Relaxed structures: Si0.6875Ge0.3125/Si0.40625Ge0.59375 on Si0.75Ge0.25(001)

Each layer is strained to the substrate's lattice, and an alloy is one quasirandom cell.

A superlattice of the two layers (Ge45Si51), relaxed in r2SCAN:
96
Lattice="7.7584 0 0 0 7.7584 0 0 0 33.3027" pbc="T T T"
Si 0.001 0.008 0.687
Si 0.031 3.872 0.674
Si 3.845 3.903 0.659
Ge 3.877 7.731 0.709
Si 5.854 0.002 2.046
Si 1.941 3.898 2.045
Ge 5.813 3.878 2.017
Si 1.902 7.741 2.06
Ge 1.938 1.938 3.438
Si 1.906 5.821 3.412
Ge 5.853 5.843 3.439
Ge 5.819 1.915 3.457
Si 3.875 1.903 4.838
Si 0.004 1.957 4.837
Si 0.03 5.802 4.823
Ge 3.847 5.86 4.811
Ge 0.007 -0.001 6.216
Si 3.872 0.021 6.238
Si 0.005 3.881 6.167
Ge 3.875 3.859 6.186
Si 1.959 0.005 7.603
Si 5.798 0.002 7.598
Ge 1.905 3.876 7.597
Ge 5.854 3.881 7.59
Si 1.932 1.916 8.964
Si 5.825 1.92 8.968
Si 1.935 5.845 8.958
Si 5.822 5.841 8.961
Si 0.007 1.924 10.316
Si 3.872 1.96 10.294
Si 0.003 5.837 10.31
Si 3.876 5.8 10.288
Si 0.026 3.88 11.634
Si 3.851 3.883 11.649
Si 0.005 0.001 11.68
Ge 3.874 7.755 11.668
Si 5.84 0.005 13.022
Si 1.932 3.901 13.018
Ge 5.824 3.874 13.004
Si 1.917 7.737 13.045
Ge 1.938 1.942 14.411
Ge 5.821 1.91 14.442
Si 1.916 5.816 14.394
Ge 5.845 5.847 14.415
Si 0.01 1.914 15.815
Si 3.87 1.933 15.82
Si 0.029 5.844 15.79
Ge 3.85 5.824 15.806
Si 3.851 0.025 17.186
Ge 0 3.885 17.155
Si 3.879 3.854 17.163
Si 0.03 7.752 17.168
Si 1.939 0.002 18.539
Ge 5.822 0.017 18.552
Ge 1.967 3.876 18.567
Ge 5.792 3.86 18.581
Ge 1.935 1.902 19.965
Si 5.823 1.932 19.97
Ge 5.791 5.824 20.008
Ge 1.97 5.856 19.968
Ge 3.907 1.925 21.371
Ge 7.73 1.929 21.389
Ge 0.015 5.826 21.406
Si 3.866 5.832 21.398
Ge 0.027 3.874 22.833
Ge 3.853 3.899 22.785
Ge 3.883 7.736 22.816
Ge 7.755 0.002 22.863
Si 1.959 0.024 24.22
Si 1.956 3.853 24.225
Ge 5.805 3.91 24.233
Si 5.8 7.729 24.226
Si 1.977 1.933 25.584
Ge 5.783 1.905 25.611
Ge 1.973 5.822 25.588
Si 5.786 5.853 25.617
Ge 0.036 1.902 26.979
Si 3.848 1.931 27.004
Si 3.9 5.828 27.009
Ge 7.735 5.856 26.985
Si 3.884 3.876 28.332
Si 0.023 0 28.411
Si 3.856 0.003 28.363
Ge 7.752 3.879 28.376
Si 1.953 7.746 29.739
Ge 5.806 0.03 29.768
Ge 5.78 3.847 29.78
Ge 1.977 3.891 29.752
Ge 1.948 1.909 31.139
Si 5.809 1.938 31.193
Ge 5.786 5.818 31.199
Ge 1.972 5.85 31.179
Ge 3.887 1.949 32.589
Ge 7.749 1.937 32.578
Ge 0.006 5.822 32.606
Si 3.872 5.809 32.604
